Relaxed surfaces of Ti3Ga3Ni2Co (P-6)

Miller indices refer to the conventional cell with roughly a = 6.9 Å, c = 3.0 Å. A slab's termination, or an adsorbate's site, needn't be the most stable one. Unless it was free, the lattice is the bulk crystal's, which may come from another functional.

A (0001) slab (3 Co, 9 Ga, 6 Ni and 9 Ti atoms), relaxed in RPBE with the first 13 atoms held:
27
Lattice="6.8936 0 0 -3.4468 5.97 0 0 0 22.4921" pbc="T T F"
Ni 0 0 6.092
Ti 1.268 2.357 6.243
Ti -2.039 3.694 6.243
Ti 0.772 5.89 6.243
Ni 3.447 1.99 7.447
Ga 1.881 0.05 7.613
Ga 5.909 1.604 7.613
Co 0 3.98 7.629
Ga 2.55 4.316 7.613
Ni 0 0 9.217
Ti 1.298 2.388 9.217
Ti -2.028 3.652 9.217
Ti 0.73 5.901 9.217
Ga 1.908 0.039 10.746
Ga 5.905 1.633 10.746
Ga 2.527 4.298 10.746
Co 0 3.98 10.754
Ni 3.447 1.99 10.871
Ni 0 0 12.333
Ti 1.253 2.351 12.326
Ti -2.037 3.709 12.326
Ti 0.784 5.88 12.326
Ni 3.447 1.99 13.685
Co 0 3.98 13.657
Ga 1.94 0.026 13.851
Ga 5.901 1.667 13.851
Ga 2.499 4.277 13.851

A (0001) slab with CO added as an adsorbate (1 C, 3 Co, 9 Ga, 6 Ni, 1 O and 9 Ti atoms), relaxed in RPBE with the first 14 atoms held:
29
Lattice="6.8936 0 0 -3.4468 5.97 0 0 0 22.4921" pbc="T T F"
Ga 1.944 0.018 6.12
Ga 5.906 1.675 6.12
Ga 2.49 4.277 6.12
Ni 3.447 1.99 6.286
Co 0 3.98 6.338
Ni 0 0 7.613
Ti 1.267 2.353 7.654
Ti -2.043 3.696 7.654
Ti 0.776 5.891 7.654
Ga 1.891 0.036 9.217
Ga 5.917 1.62 9.217
Ni 3.447 1.99 9.217
Co 0 3.98 9.217
Ga 2.532 4.315 9.217
Ti -2.074 3.716 10.742
Ti 1.348 2.37 10.756
Ni -3.402 5.897 10.813
Ti 0.72 5.868 10.773
Ga 5.91 1.624 12.083
Ni 3.436 2.026 12.237
Co -0.045 3.92 12.243
Ga 1.958 0.027 12.494
Ga 2.489 4.301 12.519
Ti 4.377 0.329 13.84
Ti 0.989 2.403 13.826
Ti -1.888 3.502 13.81
Ni 0.009 0.087 13.881
C 5.772 1.532 14.684
O -0.547 2.684 15.193

A (0001) slab with CO added as an adsorbate (1 C, 3 Co, 9 Ga, 6 Ni, 1 O and 9 Ti atoms), relaxed in RPBE with the first 14 atoms held:
29
Lattice="6.8936 0 0 -3.4468 5.97 0 0 0 22.4921" pbc="T T F"
Ga 1.944 0.018 6.12
Ga 5.906 1.675 6.12
Ga 2.49 4.277 6.12
Ni 3.447 1.99 6.286
Co 0 3.98 6.338
Ni 0 0 7.613
Ti 1.267 2.353 7.654
Ti -2.043 3.696 7.654
Ti 0.776 5.891 7.654
Ga 1.891 0.036 9.217
Ga 5.917 1.62 9.217
Ni 3.447 1.99 9.217
Co 0 3.98 9.217
Ga 2.532 4.315 9.217
Ti -2.054 3.68 10.719
Ti 0.775 5.903 10.737
Ni 0.009 0.012 10.8
Ti 1.27 2.352 10.753
Ga 1.989 0.081 12.33
Ga 5.846 1.65 12.344
Ni 3.442 2.005 12.314
Co 0.014 3.985 12.277
Ga 2.545 4.257 12.291
Ni 0.047 0.016 13.688
Ti 1.197 2.387 13.832
Ti -1.98 3.802 13.762
Ti 0.875 5.7 13.852
C -0.167 3.912 14.523
O 1.023 3.991 15.162
